Relaxed structures: antimonene on ZrSe2

In the stack, the two sheets are strained by up to about 3% to share a cell.

The stack (Sb24Se26Zr13), relaxed in r2SCAN+rVV10:
63
Lattice="13.8977 0 0 -6.9488 12.0357 0 0 0 22.3214" pbc="T T F"
Se 8.017 0.308 7.026
Se 4.277 1.237 7.024
Se 0.531 2.163 7.022
Se 10.688 3.087 7.025
Se 6.949 4.011 7.025
Se 3.206 4.938 7.026
Se -0.534 5.865 7.025
Se 9.624 6.788 7.025
Se 5.88 7.712 7.024
Se 2.137 8.639 7.025
Se -1.6 9.567 7.025
Se -5.343 10.493 7.021
Se 4.809 11.417 7.022
Zr -0.001 0 8.561
Zr 10.155 0.924 8.563
Zr 6.412 1.852 8.564
Zr 2.672 2.78 8.564
Zr -1.069 3.702 8.564
Zr 9.089 4.628 8.564
Zr 5.346 5.557 8.564
Zr 1.602 6.481 8.567
Zr -2.137 7.407 8.566
Zr 8.02 8.332 8.563
Zr 4.276 9.257 8.563
Zr 0.534 10.182 8.566
Zr -3.208 11.111 8.562
Se 2.133 0.623 10.097
Se 12.288 1.538 10.103
Se 8.553 2.468 10.118
Se 4.808 3.396 10.116
Se 1.063 4.321 10.115
Se -2.671 5.248 10.116
Se 7.489 6.173 10.111
Se 3.744 7.093 10.114
Se 0.002 8.025 10.123
Se -3.737 8.956 10.102
Se 6.418 9.872 10.093
Se 2.674 10.795 10.111
Se -1.069 11.731 10.112
Sb 2.631 0.165 13.687
Sb 9.575 0.175 13.673
Sb -0.841 2.182 13.68
Sb 6.102 2.173 13.669
Sb 2.629 4.184 13.671
Sb 9.576 4.183 13.669
Sb -0.846 6.187 13.667
Sb 6.093 6.189 13.674
Sb -4.326 8.187 13.681
Sb 2.621 8.197 13.67
Sb -0.848 10.193 13.671
Sb 6.097 10.204 13.69
Sb 0.312 0.174 15.342
Sb 7.258 0.167 15.333
Sb 3.789 2.179 15.336
Sb 10.735 2.179 15.335
Sb 0.315 4.188 15.338
Sb 7.258 4.182 15.332
Sb -3.161 6.183 15.336
Sb 3.78 6.191 15.336
Sb 0.309 8.191 15.337
Sb 7.255 8.191 15.339
Sb -3.161 10.192 15.339
Sb 3.776 10.202 15.338
